Relaxed structures: Fm-3m CaO(100) on R-3c AlF3(10-14)

6 cells of CaO(100) on 2 of AlF3(10-14), with [001] along [1-210]; the film is strained by +0.0% and −3.7% in the plane and +1.2% along its normal. The learned potential PET-MAD placed the film on the substrate, for up to three pairs of terminations. DFT then relaxed up to 6 Å on each side of the interface, with the rest of the substrate held and the rest of the film rigid, and the same atoms of each slab alone.

The interface (32 Al, 48 Ca, 96 F and 48 O atoms), relaxed in r2SCAN+rVV10:
224
Lattice="4.7951 0 0 0 13.851 0 0 0 53.76" pbc="T T F"
F 1.64 1.26 7.397
F 3.118 4.708 7.377
F 1.64 8.185 7.397
F 3.118 11.633 7.377
Al 2.352 1.037 8.867
Al 2.439 4.495 8.862
Al 2.352 7.962 8.867
Al 2.439 11.421 8.862
F 2.897 2.757 8.966
F 1.907 6.22 8.964
F 2.897 9.682 8.966
F 1.907 13.146 8.964
F 3.873 0.62 9.725
F 0.923 4.078 9.725
F 3.873 7.545 9.725
F 0.923 11.003 9.725
F 1.403 1.332 10.334
F 3.395 4.795 10.325
F 1.403 8.257 10.334
F 3.395 11.721 10.325
Al 4.773 0.869 11.292
F 4.292 2.608 11.313
Al 0.021 4.331 11.29
F 0.5 6.071 11.312
Al 4.773 7.795 11.292
F 4.292 9.534 11.313
Al 0.021 11.257 11.29
F 0.5 12.996 11.312
F 3.322 0.449 12.257
F 1.47 3.911 12.259
F 3.322 7.375 12.257
F 1.47 10.837 12.259
F 0.932 1.129 12.809
F 3.861 4.591 12.807
F 0.932 8.054 12.809
F 3.861 11.517 12.807
Al 2.398 0.713 13.786
F 2.882 2.445 13.786
Al 2.398 4.176 13.786
F 1.913 5.907 13.786
Al 2.398 7.639 13.786
F 2.882 9.37 13.786
Al 2.398 11.101 13.786
F 1.913 12.833 13.786
F 3.839 0.306 14.781
F 0.957 3.769 14.781
F 3.839 7.232 14.781
F 0.957 10.695 14.781
F 1.441 0.977 15.285
F 3.354 4.44 15.285
F 1.441 7.903 15.285
F 3.354 11.366 15.285
Al 0 0.571 16.28
F 4.311 2.302 16.28
Al 0 4.033 16.28
F 0.484 5.765 16.28
Al 0 7.496 16.28
F 4.311 9.227 16.28
Al 0 10.959 16.28
F 0.484 12.69 16.28
F 3.354 0.164 17.276
F 1.441 3.627 17.276
F 3.354 7.089 17.276
F 1.441 10.552 17.276
F 0.957 0.835 17.78
F 3.839 4.298 17.78
F 0.957 7.76 17.78
F 3.839 11.223 17.78
Al 2.398 0.428 18.775
F 2.882 2.159 18.775
Al 2.398 3.891 18.775
F 1.913 5.622 18.775
Al 2.398 7.354 18.775
F 2.882 9.085 18.775
Al 2.398 10.816 18.775
F 1.913 12.548 18.775
F 3.839 0.021 19.77
F 0.957 3.484 19.77
F 3.839 6.947 19.77
F 0.957 10.409 19.77
F 1.441 0.692 20.274
F 3.354 4.155 20.274
F 1.441 7.618 20.274
F 3.354 11.08 20.274
Al 0 0.285 21.269
F 4.311 2.017 21.269
Al 0 3.748 21.269
F 0.484 5.479 21.269
Al 0 7.211 21.269
F 4.311 8.942 21.269
Al 0 10.674 21.269
F 0.484 12.405 21.269
F 1.493 3.335 22.218
F 1.479 10.266 22.217
F 3.303 13.708 22.19
F 3.372 6.824 22.341
F 0.894 0.546 22.798
F 3.885 4.01 22.781
F 0.984 7.472 22.788
F 3.865 10.945 22.791
Al 2.372 0.124 23.687
F 2.896 1.833 23.699
Al 2.453 3.602 23.737
Al 2.403 10.499 23.728
F 1.88 12.239 23.707
F 1.921 5.298 23.827
F 2.885 8.799 23.832
Al 2.339 7.053 23.932
F 0.977 3.148 24.627
F 0.915 10.018 24.619
F 3.837 13.511 24.59
F 3.789 6.654 24.862
F 1.514 0.378 25.287
F 3.401 3.733 25.278
F 3.276 10.838 25.314
F 1.251 7.28 25.392
F 0.539 12.073 25.994
Al 4.773 13.761 26.027
Al 0.149 3.323 26.148
Al 0.019 10.323 26.069
F 4.327 1.639 26.16
F 4.102 8.734 26.343
F 0.232 5.009 26.623
Al 4.523 6.89 26.646
F 1.468 2.866 27.127
F 2.904 6.378 27.056
F 1.04 10.165 27.392
F 3.845 13.427 27.374
O 0.148 7.104 28.379
Ca 2.327 7.034 29.115
Ca 2.214 2.42 29.384
Ca 4.691 4.702 29.402
Ca 4.753 9.386 29.418
Ca 4.594 0.099 29.543
O 4.577 2.468 29.471
Ca 2.256 11.643 29.451
O 2.143 0.111 29.581
O 2.293 4.782 29.56
O 2.422 9.265 29.583
O 4.639 11.623 29.586
Ca 2.276 4.738 31.826
O 4.676 4.782 31.792
Ca 2.306 9.325 31.842
O 4.713 9.284 31.835
Ca 2.234 0.115 31.884
O 4.627 0.12 31.897
O 2.24 2.432 31.869
Ca 4.642 2.432 31.855
O 2.286 7.03 31.871
O 2.261 11.64 31.876
Ca 4.661 11.64 31.884
Ca 4.684 7.037 32.001
O 2.268 0.11 34.288
Ca 4.666 0.11 34.288
Ca 2.268 2.419 34.288
O 4.666 2.419 34.288
O 2.268 4.727 34.288
Ca 4.666 4.727 34.288
Ca 2.268 7.036 34.288
O 4.666 7.036 34.288
O 2.268 9.344 34.288
Ca 4.666 9.344 34.288
Ca 2.268 11.653 34.288
O 4.666 11.653 34.288
Ca 2.268 0.11 36.713
O 4.666 0.11 36.713
O 2.268 2.419 36.713
Ca 4.666 2.419 36.713
Ca 2.268 4.727 36.713
O 4.666 4.727 36.713
O 2.268 7.036 36.713
Ca 4.666 7.036 36.713
Ca 2.268 9.344 36.713
O 4.666 9.344 36.713
O 2.268 11.653 36.713
Ca 4.666 11.653 36.713
O 2.268 0.11 39.138
Ca 4.666 0.11 39.138
Ca 2.268 2.419 39.138
O 4.666 2.419 39.138
O 2.268 4.727 39.138
Ca 4.666 4.727 39.138
Ca 2.268 7.036 39.138
O 4.666 7.036 39.138
O 2.268 9.344 39.138
Ca 4.666 9.344 39.138
Ca 2.268 11.653 39.138
O 4.666 11.653 39.138
Ca 2.268 0.11 41.563
O 4.666 0.11 41.563
O 2.268 2.419 41.563
Ca 4.666 2.419 41.563
Ca 2.268 4.727 41.563
O 4.666 4.727 41.563
O 2.268 7.036 41.563
Ca 4.666 7.036 41.563
Ca 2.268 9.344 41.563
O 4.666 9.344 41.563
O 2.268 11.653 41.563
Ca 4.666 11.653 41.563
O 2.267 0.11 43.961
Ca 4.668 0.108 43.975
Ca 2.27 2.417 43.975
O 4.665 2.418 43.961
O 2.267 4.727 43.961
Ca 4.668 4.726 43.975
Ca 2.27 7.034 43.975
O 4.665 7.035 43.961
O 2.267 9.344 43.961
Ca 4.668 9.342 43.975
Ca 2.27 11.651 43.975
O 4.665 11.652 43.961
O 4.665 0.107 46.332
O 2.268 2.416 46.332
O 4.665 4.724 46.332
O 2.268 7.033 46.332
O 4.665 9.341 46.332
O 2.268 11.65 46.332
Ca 2.269 0.107 46.37
Ca 4.667 2.416 46.37
Ca 2.269 4.724 46.37
Ca 4.667 7.033 46.37
Ca 2.269 9.341 46.37
Ca 4.667 11.65 46.37

The strained slab of Fm-3m CaO(100) alone (48 Ca and 48 O atoms), relaxed in r2SCAN+rVV10:
96
Lattice="4.7951 0 0 0 13.851 0 0 0 30.24" pbc="T T F"
O 2.275 0.092 6.711
Ca 4.673 0.093 6.686
Ca 2.275 2.401 6.686
O 4.672 2.401 6.711
O 2.275 4.71 6.711
Ca 4.673 4.71 6.686
Ca 2.275 7.018 6.686
O 4.672 7.018 6.711
O 2.275 9.326 6.711
Ca 4.673 9.327 6.686
Ca 2.275 11.635 6.686
O 4.672 11.635 6.711
Ca 2.275 0.093 9.074
O 4.672 0.093 9.064
O 2.275 2.401 9.064
Ca 4.672 2.401 9.074
Ca 2.275 4.71 9.074
O 4.672 4.71 9.064
O 2.275 7.019 9.064
Ca 4.672 7.019 9.074
Ca 2.275 9.327 9.074
O 4.672 9.327 9.064
O 2.275 11.636 9.064
Ca 4.672 11.636 9.074
O 2.275 0.094 11.483
Ca 4.672 0.094 11.483
Ca 2.275 2.402 11.483
O 4.672 2.402 11.483
O 2.275 4.711 11.483
Ca 4.672 4.711 11.483
Ca 2.275 7.019 11.483
O 4.672 7.019 11.483
O 2.275 9.328 11.483
Ca 4.672 9.328 11.483
Ca 2.275 11.636 11.483
O 4.672 11.636 11.483
Ca 2.275 0.094 13.908
O 4.672 0.094 13.908
O 2.275 2.402 13.908
Ca 4.672 2.402 13.908
Ca 2.275 4.711 13.908
O 4.672 4.711 13.908
O 2.275 7.019 13.908
Ca 4.672 7.019 13.908
Ca 2.275 9.328 13.908
O 4.672 9.328 13.908
O 2.275 11.636 13.908
Ca 4.672 11.636 13.908
O 2.275 0.094 16.333
Ca 4.672 0.094 16.333
Ca 2.275 2.402 16.333
O 4.672 2.402 16.333
O 2.275 4.711 16.333
Ca 4.672 4.711 16.333
Ca 2.275 7.019 16.333
O 4.672 7.019 16.333
O 2.275 9.328 16.333
Ca 4.672 9.328 16.333
Ca 2.275 11.636 16.333
O 4.672 11.636 16.333
Ca 2.275 0.094 18.758
O 4.672 0.094 18.758
O 2.275 2.402 18.758
Ca 4.672 2.402 18.758
Ca 2.275 4.711 18.758
O 4.672 4.711 18.758
O 2.275 7.019 18.758
Ca 4.672 7.019 18.758
Ca 2.275 9.328 18.758
O 4.672 9.328 18.758
O 2.275 11.636 18.758
Ca 4.672 11.636 18.758
O 2.274 0.093 21.156
Ca 4.674 0.092 21.169
Ca 2.277 2.401 21.169
O 4.671 2.402 21.156
O 2.274 4.71 21.156
Ca 4.674 4.709 21.169
Ca 2.277 7.018 21.169
O 4.671 7.019 21.156
O 2.274 9.327 21.156
Ca 4.674 9.326 21.169
Ca 2.277 11.635 21.169
O 4.671 11.636 21.156
O 4.672 0.091 23.526
O 2.274 2.399 23.526
O 4.672 4.708 23.526
O 2.274 7.016 23.526
O 4.672 9.325 23.526
O 2.274 11.633 23.526
Ca 2.276 0.091 23.564
Ca 4.674 2.399 23.564
Ca 2.276 4.708 23.564
Ca 4.674 7.016 23.564
Ca 2.276 9.325 23.564
Ca 4.674 11.633 23.564

The interface (32 Al, 48 Ca, 96 F and 48 O atoms), relaxed in r2SCAN+rVV10:
224
Lattice="4.7951 0 0 0 13.851 0 0 0 53.76" pbc="T T F"
F 2.829 4.644 6.998
F 2.829 11.57 6.998
F 1.798 1.222 7.061
F 1.798 8.148 7.061
Al 2.382 1.036 8.585
Al 2.395 4.487 8.57
Al 2.382 7.962 8.585
Al 2.395 11.413 8.57
F 2.905 2.762 8.702
F 1.914 6.228 8.706
F 2.905 9.688 8.702
F 1.914 13.153 8.706
F 3.902 0.614 9.435
F 0.896 4.067 9.436
F 3.902 7.539 9.435
F 0.896 10.992 9.436
F 1.41 1.339 10.042
F 3.389 4.794 10.016
F 1.41 8.264 10.042
F 3.389 11.719 10.016
Al 4.785 0.865 11.004
F 4.296 2.599 11.034
Al 0.007 4.33 10.999
F 0.505 6.067 11.022
Al 4.785 7.79 11.004
F 4.296 9.525 11.034
Al 0.007 11.255 10.999
F 0.505 12.992 11.022
F 3.327 0.437 11.966
F 1.463 3.915 11.974
F 3.327 7.362 11.966
F 1.463 10.84 11.974
F 0.936 1.125 12.517
F 3.845 4.593 12.508
F 0.936 8.051 12.517
F 3.845 11.519 12.508
Al 2.398 0.713 13.495
F 2.882 2.445 13.495
Al 2.398 4.176 13.495
F 1.913 5.907 13.495
Al 2.398 7.639 13.495
F 2.882 9.37 13.495
Al 2.398 11.101 13.495
F 1.913 12.833 13.495
F 3.839 0.306 14.49
F 0.957 3.769 14.49
F 3.839 7.232 14.49
F 0.957 10.695 14.49
F 1.441 0.977 14.994
F 3.354 4.44 14.994
F 1.441 7.903 14.994
F 3.354 11.366 14.994
Al 0 0.571 15.989
F 4.311 2.302 15.989
Al 0 4.033 15.989
F 0.484 5.765 15.989
Al 0 7.496 15.989
F 4.311 9.227 15.989
Al 0 10.959 15.989
F 0.484 12.69 15.989
F 3.354 0.164 16.985
F 1.441 3.627 16.985
F 3.354 7.089 16.985
F 1.441 10.552 16.985
F 0.957 0.835 17.489
F 3.839 4.298 17.489
F 0.957 7.76 17.489
F 3.839 11.223 17.489
Al 2.398 0.428 18.484
F 2.882 2.159 18.484
Al 2.398 3.891 18.484
F 1.913 5.622 18.484
Al 2.398 7.354 18.484
F 2.882 9.085 18.484
Al 2.398 10.816 18.484
F 1.913 12.548 18.484
F 3.839 0.021 19.479
F 0.957 3.484 19.479
F 3.839 6.947 19.479
F 0.957 10.409 19.479
F 1.441 0.692 19.983
F 3.354 4.155 19.983
F 1.441 7.618 19.983
F 3.354 11.08 19.983
Al 0 0.285 20.978
F 4.311 2.017 20.978
Al 0 3.748 20.978
F 0.484 5.479 20.978
Al 0 7.211 20.978
F 4.311 8.942 20.978
Al 0 10.674 20.978
F 0.484 12.405 20.978
F 1.413 3.333 21.989
F 3.379 6.787 22
F 1.461 10.275 21.975
F 3.347 13.732 21.98
F 0.944 0.535 22.498
F 3.809 4.016 22.462
F 0.97 7.482 22.488
F 3.869 10.941 22.501
Al 2.386 0.14 23.499
F 2.842 1.875 23.474
Al 2.36 3.605 23.473
F 1.898 5.35 23.474
Al 2.42 7.072 23.483
F 2.94 8.792 23.455
Al 2.432 10.524 23.493
F 1.946 12.251 23.496
F 0.968 3.197 24.549
F 0.991 10.079 24.451
F 3.86 13.693 24.472
F 3.802 6.611 24.573
F 3.342 3.832 24.92
F 1.503 7.404 24.995
F 3.357 10.789 25.043
F 1.478 0.338 25.05
F 0.579 5.2 25.864
Al 0.099 6.964 25.942
F 4.226 8.652 25.895
Al 0.06 10.355 25.942
F 0.475 12.111 25.947
Al 4.699 3.552 25.996
Al 4.769 13.825 25.992
F 4.74 1.776 26.249
F 3.579 13.527 27.119
F 1.107 10.045 27.191
F 3.828 3.877 27.367
F 0.273 6.981 27.57
O 1.173 13.089 29.645
Ca 3.576 13.09 29.646
O 1.183 3.838 29.742
Ca 3.572 3.852 29.744
Ca 1.202 10.733 29.663
O 3.604 10.756 29.657
Ca 1.187 1.547 29.795
O 3.585 1.536 29.798
O 3.535 6.147 29.848
Ca 1.169 6.165 29.768
Ca 3.598 8.43 29.785
O 1.215 8.461 29.868
O 1.187 1.524 32.126
Ca 3.584 1.526 32.14
Ca 1.183 3.847 32.146
O 3.582 3.832 32.148
O 3.593 8.471 32.145
O 1.193 10.783 32.101
Ca 3.59 10.772 32.106
Ca 1.185 13.063 32.106
O 3.582 13.066 32.091
O 1.174 6.141 32.155
Ca 3.576 6.147 32.16
Ca 1.193 8.464 32.157
Ca 1.186 1.532 34.546
O 3.584 1.532 34.546
O 1.186 3.84 34.546
Ca 3.584 3.84 34.546
Ca 1.186 6.149 34.546
O 3.584 6.149 34.546
O 1.186 8.457 34.546
Ca 3.584 8.457 34.546
Ca 1.186 10.766 34.546
O 3.584 10.766 34.546
O 1.186 13.074 34.546
Ca 3.584 13.074 34.546
O 1.186 1.532 36.971
Ca 3.584 1.532 36.971
Ca 1.186 3.84 36.971
O 3.584 3.84 36.971
O 1.186 6.149 36.971
Ca 3.584 6.149 36.971
Ca 1.186 8.457 36.971
O 3.584 8.457 36.971
O 1.186 10.766 36.971
Ca 3.584 10.766 36.971
Ca 1.186 13.074 36.971
O 3.584 13.074 36.971
Ca 1.186 1.532 39.396
O 3.584 1.532 39.396
O 1.186 3.84 39.396
Ca 3.584 3.84 39.396
Ca 1.186 6.149 39.396
O 3.584 6.149 39.396
O 1.186 8.457 39.396
Ca 3.584 8.457 39.396
Ca 1.186 10.766 39.396
O 3.584 10.766 39.396
O 1.186 13.074 39.396
Ca 3.584 13.074 39.396
O 1.186 1.532 41.821
Ca 3.584 1.532 41.821
Ca 1.186 3.84 41.821
O 3.584 3.84 41.821
O 1.186 6.149 41.821
Ca 3.584 6.149 41.821
Ca 1.186 8.457 41.821
O 3.584 8.457 41.821
O 1.186 10.766 41.821
Ca 3.584 10.766 41.821
Ca 1.186 13.074 41.821
O 3.584 13.074 41.821
Ca 1.188 1.53 44.233
O 3.583 1.531 44.219
O 1.186 3.84 44.219
Ca 3.586 3.838 44.233
Ca 1.188 6.147 44.233
O 3.583 6.148 44.219
O 1.186 8.457 44.219
Ca 3.586 8.456 44.233
Ca 1.188 10.764 44.233
O 3.583 10.765 44.219
O 1.186 13.074 44.219
Ca 3.586 13.072 44.233
O 1.186 1.529 46.59
Ca 3.585 1.529 46.628
Ca 1.188 3.837 46.628
O 3.584 3.837 46.59
O 1.186 6.146 46.59
Ca 3.585 6.146 46.628
Ca 1.188 8.454 46.628
O 3.584 8.454 46.59
O 1.186 10.763 46.59
Ca 3.585 10.763 46.628
Ca 1.188 13.071 46.628
O 3.584 13.071 46.59

The interface (32 Al, 48 Ca, 96 F and 48 O atoms), relaxed in r2SCAN+rVV10:
224
Lattice="4.7951 0 0 0 13.851 0 0 0 53.76" pbc="T T F"
F 2.07 1.108 6.943
F 2.07 8.033 6.943
F 3.202 4.782 7.179
F 3.202 11.707 7.179
Al 2.38 1 8.553
Al 2.411 4.502 8.61
Al 2.38 7.926 8.553
Al 2.411 11.427 8.61
F 2.834 2.754 8.673
F 1.82 6.205 8.694
F 2.834 9.68 8.673
F 1.82 13.13 8.694
F 3.875 0.606 9.448
F 0.88 4.073 9.447
F 3.875 7.532 9.448
F 0.88 10.998 9.447
F 1.381 1.327 10
F 1.381 8.252 10
F 3.361 4.785 10.079
F 3.361 11.711 10.079
Al 4.777 0.862 11.013
F 4.283 2.594 11.031
Al 0.012 4.321 11.023
F 0.49 6.06 11.045
Al 4.777 7.787 11.013
F 4.283 9.52 11.031
Al 0.012 11.247 11.023
F 0.49 12.986 11.045
F 3.314 0.455 11.98
F 1.481 3.909 11.982
F 3.314 7.38 11.98
F 1.481 10.834 11.982
F 0.957 1.135 12.511
F 3.853 4.587 12.537
F 0.957 8.061 12.511
F 3.853 11.512 12.537
Al 2.398 0.713 13.516
F 2.882 2.445 13.516
Al 2.398 4.176 13.516
F 1.913 5.907 13.516
Al 2.398 7.639 13.516
F 2.882 9.37 13.516
Al 2.398 11.101 13.516
F 1.913 12.833 13.516
F 3.839 0.306 14.511
F 0.957 3.769 14.511
F 3.839 7.232 14.511
F 0.957 10.695 14.511
F 1.441 0.977 15.016
F 3.354 4.44 15.016
F 1.441 7.903 15.016
F 3.354 11.366 15.016
Al 0 0.571 16.011
F 4.311 2.302 16.011
Al 0 4.033 16.011
F 0.484 5.765 16.011
Al 0 7.496 16.011
F 4.311 9.227 16.011
Al 0 10.959 16.011
F 0.484 12.69 16.011
F 3.354 0.164 17.006
F 1.441 3.627 17.006
F 3.354 7.089 17.006
F 1.441 10.552 17.006
F 0.957 0.835 17.51
F 3.839 4.298 17.51
F 0.957 7.76 17.51
F 3.839 11.223 17.51
Al 2.398 0.428 18.505
F 2.882 2.159 18.505
Al 2.398 3.891 18.505
F 1.913 5.622 18.505
Al 2.398 7.354 18.505
F 2.882 9.085 18.505
Al 2.398 10.816 18.505
F 1.913 12.548 18.505
F 3.839 0.021 19.5
F 0.957 3.484 19.5
F 3.839 6.947 19.5
F 0.957 10.409 19.5
F 1.441 0.692 20.004
F 3.354 4.155 20.004
F 1.441 7.618 20.004
F 3.354 11.08 20.004
Al 0 0.285 21
F 4.311 2.017 21
Al 0 3.748 21
F 0.484 5.479 21
Al 0 7.211 21
F 4.311 8.942 21
Al 0 10.674 21
F 0.484 12.405 21
F 1.442 3.331 21.999
F 3.319 6.813 21.986
F 1.451 10.28 21.992
F 3.386 13.717 22.025
F 0.978 0.55 22.49
F 3.848 4.016 22.522
F 0.918 7.476 22.518
F 3.851 10.933 22.518
Al 2.42 0.153 23.503
F 2.915 1.884 23.486
Al 2.399 3.608 23.508
F 1.872 5.325 23.495
Al 2.344 7.067 23.512
F 2.842 8.794 23.495
Al 2.406 10.53 23.509
F 1.943 12.27 23.512
F 3.786 6.642 24.445
F 0.971 3.131 24.498
F 0.925 10.187 24.456
F 3.794 13.609 24.604
F 1.427 0.424 24.952
F 3.306 3.875 25.066
F 1.399 7.344 25.058
F 3.3 10.723 25.066
Al 0.013 3.475 25.949
F 0.464 5.219 25.86
Al 0.079 0.086 26.023
F 4.18 1.753 26.002
Al 4.677 6.902 25.956
F 4.263 8.647 25.961
Al 0.032 10.344 25.969
F 0.124 12.135 26.164
F 3.567 6.552 27.146
F 1.173 10.003 27.131
F 0.899 3.314 27.329
F 0.885 0.278 27.449
O 0.947 6.83 29.636
Ca 3.344 6.816 29.637
Ca 0.95 4.471 29.706
O 3.349 4.493 29.744
Ca 0.958 9.171 29.68
O 3.363 9.158 29.71
Ca 3.336 2.197 29.828
O 0.925 11.463 29.826
Ca 3.33 11.462 29.818
Ca 0.943 13.769 29.788
O 3.341 13.75 29.773
O 0.941 2.199 29.923
O 0.944 4.541 32.126
Ca 3.341 4.533 32.131
Ca 0.943 6.83 32.096
O 3.34 6.832 32.089
O 0.948 9.128 32.107
Ca 3.344 9.122 32.12
O 3.334 11.441 32.148
Ca 0.94 2.22 32.188
O 3.337 2.213 32.169
Ca 0.937 11.439 32.163
O 0.94 13.746 32.179
Ca 3.338 13.757 32.175
O 0.942 2.212 34.557
Ca 3.339 2.212 34.557
Ca 0.942 4.521 34.557
O 3.339 4.521 34.557
O 0.942 6.829 34.557
Ca 3.339 6.829 34.557
Ca 0.942 9.138 34.557
O 3.339 9.138 34.557
O 0.942 11.446 34.557
Ca 3.339 11.446 34.557
Ca 0.942 13.755 34.557
O 3.339 13.755 34.557
Ca 0.942 2.212 36.982
O 3.339 2.212 36.982
O 0.942 4.521 36.982
Ca 3.339 4.521 36.982
Ca 0.942 6.829 36.982
O 3.339 6.829 36.982
O 0.942 9.138 36.982
Ca 3.339 9.138 36.982
Ca 0.942 11.446 36.982
O 3.339 11.446 36.982
O 0.942 13.755 36.982
Ca 3.339 13.755 36.982
O 0.942 2.212 39.407
Ca 3.339 2.212 39.407
Ca 0.942 4.521 39.407
O 3.339 4.521 39.407
O 0.942 6.829 39.407
Ca 3.339 6.829 39.407
Ca 0.942 9.138 39.407
O 3.339 9.138 39.407
O 0.942 11.446 39.407
Ca 3.339 11.446 39.407
Ca 0.942 13.755 39.407
O 3.339 13.755 39.407
Ca 0.942 2.212 41.832
O 3.339 2.212 41.832
O 0.942 4.521 41.832
Ca 3.339 4.521 41.832
Ca 0.942 6.829 41.832
O 3.339 6.829 41.832
O 0.942 9.138 41.832
Ca 3.339 9.138 41.832
Ca 0.942 11.446 41.832
O 3.339 11.446 41.832
O 0.942 13.755 41.832
Ca 3.339 13.755 41.832
O 0.941 2.212 44.23
Ca 3.341 2.211 44.244
Ca 0.944 4.519 44.244
O 3.338 4.52 44.23
O 0.941 6.829 44.23
Ca 3.341 6.828 44.244
Ca 0.944 9.136 44.244
O 3.338 9.137 44.23
O 0.941 11.446 44.23
Ca 3.341 11.445 44.244
Ca 0.944 13.753 44.244
O 3.338 13.754 44.23
Ca 0.943 2.209 46.638
O 3.339 2.209 46.6
O 0.941 4.518 46.6
Ca 3.341 4.518 46.638
Ca 0.943 6.826 46.638
O 3.339 6.827 46.6
O 0.941 9.135 46.6
Ca 3.341 9.135 46.638
Ca 0.943 11.443 46.638
O 3.339 11.444 46.6
O 0.941 13.752 46.6
Ca 3.341 13.752 46.638
